Relaxed structures: Sr2AgAuO4

One point defect at a time was put into Sr2AgAuO4: Ag-on-Sr antisite; O interstitial; F interstitial. The perfect cell has 24 atoms. Its lattice was held, and the atoms relaxed.

Sr2AgAuO4 (C2/m), relaxed in r2SCAN:
{"group": "C2/m", "cell": {"a": 7.261, "b": 9.529, "c": 3.613, "beta": 91.44}, "sites": [["Ag", "2a", 0, 0, 0], ["Au", "2b", 0, 0.5, 0], ["O", "4g", 0, 0.2854, 0], ["O", "4i", 0.2491, 0.5, 0.27], ["Sr", "4f", 0.25, 0.25, 0.5]]}

A neutral Ag-on-Sr antisite in Sr2AgAuO4 (C2/m), 24-atom cell, spin-polarized, relaxed in r2SCAN:
24
Lattice="3.704 -4.7644 -3.6295 -3.704 -4.7644 3.6295 -7.1871 0 -3.5772" pbc="T T T"
Ag -3.448 -4.742 -7.142
O -1.695 -4.641 -4.57
O -3.583 -7.5 -3.622
Ag -3.557 -4.764 -3.595
Au 0.083 -4.741 -3.603
O -7.154 -2.741 -3.557
O -3.53 -2.028 -3.568
O -5.418 -4.888 -2.619
O 1.866 -4.804 -2.631
Sr -8.928 -7.173 -1.768
Sr 1.787 -7.176 -1.769
Ag -5.409 -7.147 -1.78
Sr -1.89 -7.12 -1.792
Sr -5.409 -2.382 -1.78
Sr -1.713 -2.353 -1.843
O -1.792 -4.725 -0.981
O -9.046 -4.81 -0.921
O -0.061 -6.818 -0.056
Au -7.261 -4.764 0.035
Ag -3.666 -4.786 -0.048
Au -0.01 -4.788 -0.009
O -3.664 -2.023 -0.003
O -3.569 -7.475 0.073
O -5.475 -4.718 0.99

A neutral Ag-on-Sr antisite in Sr2AgAuO4 (C2/m), 24-atom cell, spin-polarized, relaxed in PBEsol:
24
Lattice="3.6551 -4.7518 -3.5998 -3.6551 -4.7518 3.5998 -7.1166 0 -3.5728" pbc="T T T"
Ag -3.425 -4.737 -7.105
O -1.691 -4.654 -4.544
O -3.585 -7.484 -3.575
Ag -3.526 -4.752 -3.582
Au 0.076 -4.742 -3.575
O -7.086 -2.729 -3.553
O -3.467 -2.02 -3.588
O -5.361 -4.85 -2.619
O 1.85 -4.797 -2.599
Sr -8.825 -7.16 -1.781
Sr 1.758 -7.163 -1.751
Ag -5.354 -7.128 -1.782
Sr -1.882 -7.096 -1.783
Sr -5.354 -2.376 -1.782
Sr -1.694 -2.341 -1.84
O -1.786 -4.707 -0.992
O -8.955 -4.805 -0.941
O -0.06 -6.778 -0.057
Ag -3.627 -4.766 -0.059
Au -7.181 -4.752 0.018
Au -0.011 -4.762 -0.016
O -3.621 -2.023 -0.011
O -3.53 -7.477 0.066
O -5.407 -4.699 0.977

A neutral O interstitial in Sr2AgAuO4 (C2/m), 24-atom cell, relaxed in r2SCAN:
25
Lattice="3.704 -4.7644 -3.6295 -3.704 -4.7644 3.6295 -7.1871 0 -3.5772" pbc="T T T"
Ag -3.563 -4.764 -6.833
O -1.518 -4.764 -4.748
Ag -3.431 -4.764 -3.98
O -3.463 -7.497 -3.604
O -7.122 -6.806 -3.555
Au 0.133 -4.764 -3.572
O -7.122 -2.723 -3.555
O -3.463 -2.032 -3.604
Au -7.089 -4.764 -3.47
O -5.176 -4.764 -2.922
O 1.767 -4.764 -2.368
O -2.69 -4.764 -2.088
Sr -5.309 -7.144 -1.873
Sr -5.309 -2.385 -1.873
Sr -1.741 -7.048 -1.786
Sr -1.741 -2.481 -1.786
O -9.115 -4.764 -0.5
Ag -3.932 -4.764 -0.436
O -3.589 -7.496 0.025
O -3.589 -2.033 0.025
Au -7.197 -4.764 0.151
O -1.86 -4.764 0.271
O -5.385 -4.764 1.053
Sr -1.862 -6.89 1.774
Sr -1.862 -2.639 1.774

A neutral O interstitial in Sr2AgAuO4 (C2/m), 24-atom cell, relaxed in PBEsol:
25
Lattice="3.6551 -4.7518 -3.5998 -3.6551 -4.7518 3.5998 -7.1166 0 -3.5728" pbc="T T T"
Ag -3.546 -4.752 -6.762
O -1.486 -4.752 -4.762
Ag -3.376 -4.752 -3.977
O -3.442 -7.478 -3.59
Au 0.131 -4.752 -3.559
O -3.442 -2.025 -3.59
O -7.06 -6.787 -3.55
Au -7.026 -4.752 -3.463
O -7.06 -2.717 -3.55
O -5.112 -4.752 -2.924
O 1.731 -4.752 -2.323
O -2.628 -4.752 -2.083
Sr -5.265 -7.117 -1.87
Sr -5.265 -2.387 -1.87
Sr -1.728 -7.038 -1.787
Sr -1.728 -2.465 -1.787
O -9.045 -4.752 -0.517
Ag -3.877 -4.752 -0.469
O -3.544 -7.478 0.015
O -3.544 -2.026 0.015
Au -7.129 -4.752 0.128
O -1.861 -4.752 0.316
O -5.313 -4.752 1.003
Sr -1.841 -6.877 1.767
Sr -1.841 -2.627 1.767

A neutral F interstitial in Sr2AgAuO4 (C2/m), 24-atom cell, spin-polarized, relaxed in r2SCAN:
25
Lattice="3.704 -4.7644 -3.6295 -3.704 -4.7644 3.6295 -7.1871 0 -3.5772" pbc="T T T"
Sr -5.312 -7.052 -5.347
O -1.542 -4.731 -4.859
Ag -3.453 -4.702 -4.124
Au 0.082 -4.707 -3.654
O -3.512 -7.428 -3.589
O -3.533 -1.973 -3.646
O -5.29 -4.92 -3.235
O 1.841 -4.689 -2.664
Sr -5.348 -6.958 -1.791
Sr -1.839 -6.958 -1.786
F -3.594 -4.16 -1.789
Sr -5.326 -2.526 -1.848
Sr -1.861 -2.526 -1.729
O -9.028 -4.689 -0.913
O -1.897 -4.92 -0.342
Ag 0 -9.469 0
O -3.675 -7.428 0.012
O 0 -6.862 0
Au 0 -4.817 0
O 0 -2.767 0
Au -7.269 -4.707 0.077
O -3.654 -1.973 0.069
Ag -3.734 -4.702 0.546
O -5.646 -4.731 1.281
Sr -1.875 -7.052 1.77

A neutral F interstitial in Sr2AgAuO4 (C2/m), 24-atom cell, spin-polarized, relaxed in PBEsol:
25
Lattice="3.6551 -4.7518 -3.5998 -3.6551 -4.7518 3.5998 -7.1166 0 -3.5728" pbc="T T T"
Sr -5.265 -7.036 -5.331
O -1.531 -4.715 -4.847
Ag -3.421 -4.695 -4.115
O -3.487 -7.409 -3.574
Au 0.077 -4.692 -3.632
O -3.505 -1.962 -3.631
O -5.227 -4.916 -3.213
O 1.823 -4.678 -2.628
Sr -5.3 -6.948 -1.788
Sr -1.816 -6.948 -1.784
F -3.558 -4.116 -1.786
Sr -5.279 -2.508 -1.849
Sr -1.838 -2.508 -1.724
O -8.939 -4.678 -0.944
O -1.889 -4.916 -0.36
Ag 0 -9.441 0
O -3.63 -7.409 0.002
O 0 -6.849 0
Au 0 -4.811 0
O 0 -2.771 0
Au -7.194 -4.692 0.059
O -3.611 -1.962 0.058
Ag -3.696 -4.695 0.543
O -5.586 -4.715 1.275
Sr -1.851 -7.036 1.758
